Relaxed structures from a DFT study of the C11b MoSi2(110) / one sheet of graphene / C11b MoSi2(110) junction

They can include metastable forms and reference structures, such as a clean host or a free molecule. Learned potentials proposed many of the starting structures, and made any amorphous part.

The stack (26 C, 40 Mo and 80 Si atoms), relaxed in r2SCAN+rVV10 under constraints:
146
Lattice="8.9374 0 0 4.4604 7.7448 0 0 0 38" pbc="T T F"
Si 1.106 0.639 6.5
Si 5.575 0.639 6.5
Mo 3.349 1.936 6.5
Mo 7.818 1.936 6.5
Si 5.593 3.233 6.5
Si 10.062 3.233 6.5
Si 3.336 4.512 6.5
Si 7.805 4.512 6.5
Mo 5.58 5.809 6.5
Mo 10.048 5.809 6.5
Si 7.823 7.106 6.5
Si 12.292 7.106 6.5
Mo 0 0 8.767
Mo 4.469 0 8.767
Si 2.244 1.297 8.767
Si 6.712 1.297 8.767
Si 4.455 2.575 8.767
Si 8.924 2.575 8.767
Mo 2.23 3.872 8.767
Mo 6.699 3.872 8.767
Si 4.474 5.169 8.767
Si 8.943 5.169 8.767
Si 6.685 6.448 8.767
Si 11.154 6.448 8.767
Si 1.112 0.643 11.035
Si 5.58 0.643 11.035
Mo 3.349 1.937 11.028
Mo 7.819 1.936 11.028
Si 5.588 3.23 11.037
Si 10.056 3.23 11.035
Si 3.342 4.515 11.034
Si 7.81 4.514 11.036
Mo 5.58 5.809 11.028
Mo 10.048 5.809 11.028
Si 7.818 7.103 11.035
Si 12.287 7.103 11.035
Mo 0.001 0 13.281
Mo 4.468 0.002 13.28
Si 2.244 1.298 13.322
Si 6.716 1.299 13.322
Si 4.452 2.574 13.323
Si 8.922 2.575 13.323
Mo 2.23 3.873 13.279
Mo 6.7 3.87 13.283
Si 4.478 5.169 13.319
Si 8.946 5.173 13.32
Si 6.684 6.445 13.32
Si 11.154 6.449 13.317
Si 5.561 0.644 15.548
Mo 3.336 1.935 15.496
Mo 7.82 1.936 15.501
Si 3.326 4.503 15.54
Mo 5.586 5.796 15.491
Mo 10.055 5.825 15.485
Si 7.833 7.11 15.543
Si 12.31 7.111 15.545
Si 1.09 0.625 15.56
Si 5.601 3.234 15.559
Si 10.073 3.25 15.551
Si 7.803 4.503 15.551
C 6.174 0.361 18.819
C 7.548 0.756 18.82
C 3.77 0.951 18.812
C 5.143 1.351 18.822
C 1.363 1.547 18.841
C 2.736 1.945 18.813
C 7.893 2.146 18.794
C 9.269 2.541 18.835
C 5.483 2.744 18.839
C 4.453 3.733 18.849
C 4.793 5.124 18.838
C 6.17 5.521 18.822
C 8.921 6.312 18.83
C 10.296 6.713 18.821
C 6.514 6.91 18.832
C 7.888 7.305 18.831
C 1.021 0.159 18.87
C 6.858 3.137 18.851
C 3.081 3.336 18.869
C 9.612 3.929 18.869
C 10.985 4.329 18.907
C 7.204 4.528 18.865
C 8.58 4.922 18.853
C 11.328 5.721 18.866
C 3.764 6.117 18.871
C 13.04 7.508 18.889
Si 2.345 1.346 22.139
Si 6.816 1.34 22.144
Si 4.542 2.608 22.144
Si 9.012 2.6 22.122
Si 4.586 5.209 22.125
Si 9.052 5.214 22.141
Si 6.77 6.476 22.141
Si 11.236 6.483 22.145
Mo 0.093 0.03 22.191
Mo 4.557 0.042 22.208
Mo 2.329 3.916 22.184
Mo 6.804 3.905 22.191
Si 1.199 0.675 24.365
Si 5.668 0.676 24.371
Mo 3.443 1.976 24.407
Mo 7.915 1.973 24.404
Si 5.692 3.272 24.367
Si 10.16 3.272 24.362
Si 3.43 4.548 24.363
Si 7.9 4.547 24.366
Mo 5.676 5.844 24.405
Mo 10.145 5.845 24.408
Si 7.92 7.144 24.371
Si 12.391 7.143 24.367
Mo 0.096 0.037 26.658
Mo 4.565 0.037 26.66
Si 2.334 1.331 26.652
Si 6.803 1.331 26.652
Si 4.556 2.616 26.652
Si 9.026 2.616 26.651
Mo 2.326 3.91 26.659
Mo 6.795 3.909 26.659
Si 4.564 5.203 26.651
Si 9.033 5.203 26.652
Si 6.787 6.487 26.652
Si 11.256 6.488 26.652
Si 1.202 0.676 28.92
Si 5.671 0.676 28.92
Mo 3.446 1.973 28.92
Mo 7.914 1.973 28.92
Si 5.689 3.27 28.92
Si 10.158 3.27 28.92
Si 3.432 4.549 28.92
Si 7.901 4.549 28.92
Mo 5.676 5.846 28.92
Mo 10.145 5.846 28.92
Si 7.92 7.143 28.92
Si 12.388 7.143 28.92
Mo 0.096 0.037 31.187
Mo 4.565 0.037 31.187
Si 2.34 1.334 31.187
Si 6.809 1.334 31.187
Si 4.552 2.612 31.187
Si 9.02 2.612 31.187
Mo 2.327 3.909 31.187
Mo 6.795 3.909 31.187
Si 4.57 5.206 31.187
Si 9.039 5.206 31.187
Si 6.782 6.485 31.187
Si 11.251 6.485 31.187

The stack (26 C, 40 Mo and 80 Si atoms), relaxed in r2SCAN+rVV10 under constraints:
146
Lattice="8.9374 0 0 4.4604 7.7448 0 0 0 38" pbc="T T F"
Si 1.106 0.639 6.5
Si 5.575 0.639 6.5
Mo 3.349 1.936 6.5
Mo 7.818 1.936 6.5
Si 5.593 3.233 6.5
Si 10.062 3.233 6.5
Si 3.336 4.512 6.5
Si 7.805 4.512 6.5
Mo 5.58 5.809 6.5
Mo 10.048 5.809 6.5
Si 7.823 7.106 6.5
Si 12.292 7.106 6.5
Mo 0 0 8.767
Mo 4.469 0 8.767
Si 2.244 1.297 8.767
Si 6.712 1.297 8.767
Si 4.455 2.575 8.767
Si 8.924 2.575 8.767
Mo 2.23 3.872 8.767
Mo 6.699 3.872 8.767
Si 4.474 5.169 8.767
Si 8.943 5.169 8.767
Si 6.685 6.448 8.767
Si 11.154 6.448 8.767
Si 1.112 0.643 11.035
Si 5.58 0.643 11.036
Mo 3.349 1.937 11.028
Mo 7.819 1.936 11.028
Si 5.588 3.229 11.036
Si 10.056 3.23 11.035
Si 3.341 4.515 11.034
Si 7.81 4.514 11.036
Mo 5.58 5.808 11.029
Mo 10.048 5.809 11.028
Si 7.818 7.103 11.035
Si 12.287 7.103 11.034
Mo 0.001 0 13.281
Mo 4.468 0.003 13.281
Si 2.244 1.298 13.322
Si 6.716 1.299 13.323
Si 4.452 2.574 13.323
Si 8.923 2.574 13.324
Mo 2.23 3.873 13.28
Mo 6.7 3.869 13.283
Si 4.477 5.168 13.317
Si 8.945 5.173 13.32
Si 6.684 6.445 13.319
Si 11.153 6.449 13.316
Mo 3.336 1.937 15.498
Mo 7.823 1.934 15.503
Si 3.324 4.506 15.538
Si 7.803 4.503 15.549
Mo 5.585 5.792 15.488
Mo 10.052 5.827 15.486
Si 7.83 7.112 15.544
Si 12.309 7.109 15.542
Si 1.091 0.623 15.557
Si 5.561 0.644 15.552
Si 5.602 3.231 15.556
Si 10.073 3.252 15.554
C 6.287 0.277 18.805
C 7.661 0.672 18.811
C 3.884 0.869 18.805
C 5.258 1.266 18.807
C 1.475 1.465 18.819
C 2.849 1.862 18.787
C 8.006 2.062 18.772
C 9.381 2.459 18.815
C 5.596 2.66 18.815
C 6.971 3.054 18.821
C 3.195 3.252 18.839
C 4.567 3.648 18.825
C 7.317 4.445 18.845
C 8.692 4.84 18.837
C 4.905 5.04 18.823
C 6.282 5.438 18.815
C 9.034 6.229 18.815
C 10.41 6.629 18.808
C 6.625 6.828 18.826
C 8 7.222 18.825
C 1.133 0.078 18.855
C 9.724 3.846 18.856
C 11.099 4.245 18.897
C 11.44 5.637 18.861
C 3.877 6.033 18.863
C 13.153 7.424 18.883
Si 2.251 1.34 22.104
Si 6.723 1.33 22.117
Si 4.452 2.6 22.115
Si 8.923 2.587 22.095
Si 4.496 5.196 22.101
Si 8.962 5.207 22.11
Si 6.676 6.467 22.111
Si 11.14 6.477 22.112
Mo 4.459 0.037 22.174
Mo 8.936 0.016 22.159
Mo 6.718 3.894 22.166
Mo 11.176 3.911 22.155
Si 1.107 0.666 24.334
Si 5.575 0.667 24.341
Si 5.601 3.263 24.338
Si 10.069 3.263 24.332
Si 3.338 4.54 24.335
Si 7.809 4.538 24.338
Si 7.827 7.136 24.34
Si 12.298 7.133 24.337
Mo 3.351 1.967 24.376
Mo 7.824 1.963 24.375
Mo 5.584 5.835 24.376
Mo 10.052 5.837 24.378
Mo 4.473 0.029 26.629
Mo 8.942 0.028 26.628
Si 2.242 1.322 26.621
Si 6.712 1.322 26.622
Si 4.465 2.607 26.622
Si 8.934 2.607 26.621
Mo 6.704 3.9 26.629
Mo 11.172 3.901 26.629
Si 4.473 5.194 26.622
Si 8.941 5.194 26.623
Si 6.695 6.479 26.622
Si 11.164 6.479 26.622
Si 1.11 0.667 28.89
Si 5.579 0.667 28.89
Mo 3.354 1.964 28.89
Mo 7.823 1.964 28.89
Si 5.597 3.261 28.89
Si 10.066 3.261 28.89
Si 3.34 4.54 28.89
Si 7.809 4.54 28.89
Mo 5.584 5.837 28.89
Mo 10.053 5.837 28.89
Si 7.828 7.134 28.89
Si 12.296 7.134 28.89
Mo 4.473 0.028 31.157
Mo 8.942 0.028 31.157
Si 2.248 1.325 31.157
Si 6.717 1.325 31.157
Si 4.46 2.604 31.157
Si 8.928 2.604 31.157
Mo 6.703 3.901 31.157
Mo 11.172 3.901 31.157
Si 4.478 5.198 31.157
Si 8.947 5.198 31.157
Si 6.69 6.476 31.157
Si 11.159 6.476 31.157

The stack (26 C, 40 Mo and 80 Si atoms), relaxed in r2SCAN+rVV10 under constraints:
146
Lattice="8.9374 0 0 4.4604 7.7448 0 0 0 38" pbc="T T F"
Si 1.106 0.639 6.5
Si 5.575 0.639 6.5
Mo 3.349 1.936 6.5
Mo 7.818 1.936 6.5
Si 5.593 3.233 6.5
Si 10.062 3.233 6.5
Si 3.336 4.512 6.5
Si 7.805 4.512 6.5
Mo 5.58 5.809 6.5
Mo 10.048 5.809 6.5
Si 7.823 7.106 6.5
Si 12.292 7.106 6.5
Mo 0 0 8.767
Mo 4.469 0 8.767
Si 2.244 1.297 8.767
Si 6.712 1.297 8.767
Si 4.455 2.575 8.767
Si 8.924 2.575 8.767
Mo 2.23 3.872 8.767
Mo 6.699 3.872 8.767
Si 4.474 5.169 8.767
Si 8.943 5.169 8.767
Si 6.685 6.448 8.767
Si 11.154 6.448 8.767
Si 1.111 0.641 11.036
Si 5.58 0.642 11.034
Mo 3.349 1.937 11.029
Mo 7.818 1.936 11.029
Si 5.588 3.23 11.034
Si 10.056 3.231 11.036
Si 3.341 4.515 11.036
Si 7.811 4.515 11.035
Mo 5.58 5.808 11.028
Mo 10.048 5.809 11.029
Si 7.817 7.102 11.035
Si 12.286 7.101 11.036
Mo 4.468 0 13.28
Si 2.245 1.3 13.318
Si 6.715 1.295 13.317
Si 4.453 2.577 13.317
Si 8.922 2.572 13.32
Mo 6.7 3.872 13.281
Mo 11.165 3.876 13.283
Si 4.477 5.171 13.322
Si 8.944 5.17 13.324
Si 6.685 6.447 13.322
Si 11.151 6.446 13.324
Mo 4.461 7.742 13.281
Si 1.1 0.631 15.545
Si 5.559 0.636 15.54
Mo 7.817 1.918 15.489
Mo 3.346 1.953 15.485
Si 5.606 3.239 15.54
Si 10.065 3.241 15.549
Mo 5.591 5.806 15.498
Mo 10.041 5.812 15.504
Si 3.326 4.514 15.553
Si 7.792 4.494 15.558
Si 7.837 7.122 15.556
Si 12.305 7.101 15.556
C 0.831 0.61 18.833
C 2.205 1.004 18.836
C 7.357 1.204 18.807
C 8.734 1.603 18.813
C 2.548 2.394 18.829
C 3.924 2.792 18.832
C 9.076 2.992 18.836
C 10.451 3.387 18.849
C 4.262 4.185 18.83
C 5.635 4.58 18.839
C 10.797 4.779 18.815
C 3.234 5.174 18.817
C 8.388 5.372 18.815
C 9.762 5.77 18.771
C 5.982 5.971 18.795
C 7.356 6.367 18.823
C 12.51 6.567 18.817
C 4.947 6.964 18.822
C 10.106 7.161 18.815
C 11.48 7.557 18.808
C 3.238 0.01 18.858
C 4.614 0.409 18.883
C 4.953 1.8 18.866
C 6.327 2.196 18.867
C 6.669 3.587 18.9
C 8.044 3.987 18.856
Si 2.146 1.195 22.12
Si 6.622 1.188 22.12
Si 4.328 2.47 22.109
Si 8.799 2.453 22.113
Si 4.372 5.061 22.118
Si 8.841 5.078 22.105
Si 6.574 6.325 22.11
Si 11.036 6.332 22.125
Mo 6.588 3.756 22.161
Mo 11.043 3.767 22.173
Mo 13.3 7.623 22.18
Mo 8.826 7.651 22.168
Si 0.996 0.527 24.347
Si 5.463 0.531 24.345
Si 5.486 3.124 24.341
Si 9.952 3.125 24.344
Si 3.223 4.401 24.345
Si 7.693 4.401 24.339
Si 7.717 6.999 24.341
Si 12.186 6.996 24.348
Mo 3.24 1.829 24.384
Mo 7.709 1.827 24.385
Mo 5.473 5.696 24.382
Mo 9.937 5.7 24.383
Si 2.129 1.185 26.629
Si 6.598 1.184 26.63
Si 4.352 2.47 26.629
Si 8.82 2.469 26.63
Mo 6.59 3.762 26.636
Mo 11.058 3.763 26.636
Si 4.36 5.056 26.629
Si 8.827 5.057 26.629
Si 6.582 6.341 26.628
Si 11.05 6.341 26.63
Mo 8.819 7.636 26.636
Mo 13.289 7.635 26.636
Si 0.997 0.53 28.897
Si 5.465 0.53 28.897
Mo 3.24 1.827 28.897
Mo 7.709 1.827 28.897
Si 5.484 3.124 28.897
Si 9.952 3.124 28.897
Si 3.227 4.402 28.897
Si 7.695 4.402 28.897
Mo 5.47 5.699 28.897
Mo 9.939 5.699 28.897
Si 7.714 6.996 28.897
Si 12.183 6.996 28.897
Si 2.134 1.187 31.165
Si 6.603 1.187 31.165
Si 4.346 2.466 31.165
Si 8.815 2.466 31.165
Mo 6.59 3.763 31.165
Mo 11.058 3.763 31.165
Si 4.364 5.06 31.165
Si 8.833 5.06 31.165
Si 6.576 6.338 31.165
Si 11.045 6.338 31.165
Mo 8.82 7.635 31.165
Mo 13.288 7.635 31.165

One of the parted halves (26 C, 20 Mo and 40 Si atoms), relaxed in r2SCAN+rVV10 with the first 24 atoms held:
86
Lattice="8.9374 0 0 4.4604 7.7448 0 0 0 38" pbc="T T F"
Si 1.106 0.639 6.5
Si 5.575 0.639 6.5
Mo 3.349 1.936 6.5
Mo 7.818 1.936 6.5
Si 5.593 3.233 6.5
Si 10.062 3.233 6.5
Si 3.336 4.512 6.5
Si 7.805 4.512 6.5
Mo 5.58 5.809 6.5
Mo 10.048 5.809 6.5
Si 7.823 7.106 6.5
Si 12.292 7.106 6.5
Mo 0 0 8.767
Mo 4.469 0 8.767
Si 2.244 1.297 8.767
Si 6.712 1.297 8.767
Si 4.455 2.575 8.767
Si 8.924 2.575 8.767
Mo 2.23 3.872 8.767
Mo 6.699 3.872 8.767
Si 4.474 5.169 8.767
Si 8.943 5.169 8.767
Si 6.685 6.448 8.767
Si 11.154 6.448 8.767
Si 1.112 0.643 11.036
Si 5.581 0.643 11.037
Mo 3.35 1.936 11.026
Mo 7.818 1.936 11.026
Si 5.587 3.23 11.036
Si 10.056 3.229 11.037
Si 3.342 4.515 11.036
Si 7.811 4.515 11.036
Mo 5.58 5.808 11.026
Mo 10.049 5.808 11.027
Si 7.818 7.102 11.037
Si 12.286 7.102 11.036
Mo 0 0.001 13.278
Mo 4.469 0 13.28
Si 2.247 1.298 13.321
Si 6.715 1.299 13.323
Si 4.454 2.573 13.321
Si 8.922 2.574 13.322
Mo 2.231 3.871 13.28
Mo 6.7 3.872 13.278
Si 4.476 5.17 13.319
Si 8.946 5.17 13.321
Si 6.683 6.446 13.319
Si 11.151 6.446 13.321
Mo 3.353 1.933 15.488
Mo 7.822 1.939 15.488
Mo 5.576 5.808 15.48
Mo 10.047 5.808 15.485
Si 1.096 0.633 15.553
Si 5.566 0.631 15.566
Si 5.607 3.237 15.556
Si 10.076 3.239 15.564
Si 3.323 4.503 15.554
Si 7.794 4.506 15.554
Si 7.833 7.111 15.553
Si 12.3 7.115 15.553
C 8.154 0.121 19.038
C 4.375 0.322 19.035
C 5.748 0.718 19.033
C 1.966 0.918 19.031
C 3.341 1.314 19.019
C 8.498 1.512 19.023
C 9.872 1.911 19.033
C 6.091 2.109 19.027
C 7.465 2.506 19.017
C 3.685 2.706 19.02
C 5.06 3.102 19.028
C 10.215 3.3 19.035
C 2.651 3.698 19.036
C 7.809 3.898 19.029
C 9.182 4.292 19.027
C 5.403 4.492 19.035
C 6.777 4.89 19.038
C 2.995 5.086 19.034
C 4.369 5.484 19.037
C 9.524 5.684 19.013
C 10.9 6.08 19.018
C 7.118 6.281 19.04
C 8.491 6.678 19.032
C 4.71 6.875 19.043
C 6.084 7.272 19.041
C 11.242 7.471 19.033

One of the parted halves (20 Mo and 40 Si atoms), relaxed in r2SCAN+rVV10 with the first 24 atoms held:
60
Lattice="8.9374 0 0 4.4604 7.7448 0 0 0 38" pbc="T T F"
Si 0.997 0.53 28.897
Si 5.465 0.53 28.897
Mo 3.24 1.827 28.897
Mo 7.709 1.827 28.897
Si 5.484 3.124 28.897
Si 9.952 3.124 28.897
Si 3.227 4.402 28.897
Si 7.695 4.402 28.897
Mo 5.47 5.699 28.897
Mo 9.939 5.699 28.897
Si 7.714 6.996 28.897
Si 12.183 6.996 28.897
Si 2.134 1.187 31.165
Si 6.603 1.187 31.165
Si 4.346 2.466 31.165
Si 8.815 2.466 31.165
Mo 6.59 3.763 31.165
Mo 11.058 3.763 31.165
Si 4.364 5.06 31.165
Si 8.833 5.06 31.165
Si 6.576 6.338 31.165
Si 11.045 6.338 31.165
Mo 8.82 7.635 31.165
Mo 13.288 7.635 31.165
Si 2.144 1.195 22.098
Si 6.612 1.195 22.099
Si 4.333 2.461 22.097
Si 8.803 2.461 22.099
Si 4.374 5.068 22.097
Si 8.843 5.068 22.098
Si 6.562 6.334 22.097
Si 11.032 6.333 22.098
Mo 6.589 3.764 22.186
Mo 11.057 3.765 22.186
Mo 8.818 7.637 22.186
Mo 13.286 7.638 22.186
Si 0.992 0.529 24.343
Si 5.461 0.529 24.344
Si 5.485 3.127 24.343
Si 9.954 3.126 24.344
Si 3.223 4.402 24.344
Si 7.691 4.402 24.343
Si 7.715 6.999 24.344
Si 12.184 6.999 24.343
Mo 3.238 1.828 24.387
Mo 7.707 1.828 24.388
Mo 5.469 5.7 24.388
Mo 9.938 5.7 24.387
Si 2.128 1.185 26.626
Si 6.596 1.185 26.626
Si 4.351 2.47 26.626
Si 8.82 2.47 26.626
Mo 6.589 3.763 26.641
Mo 11.058 3.764 26.641
Si 4.358 5.057 26.626
Si 8.826 5.057 26.626
Si 6.582 6.342 26.626
Si 11.05 6.342 26.626
Mo 8.819 7.636 26.641
Mo 13.288 7.636 26.641
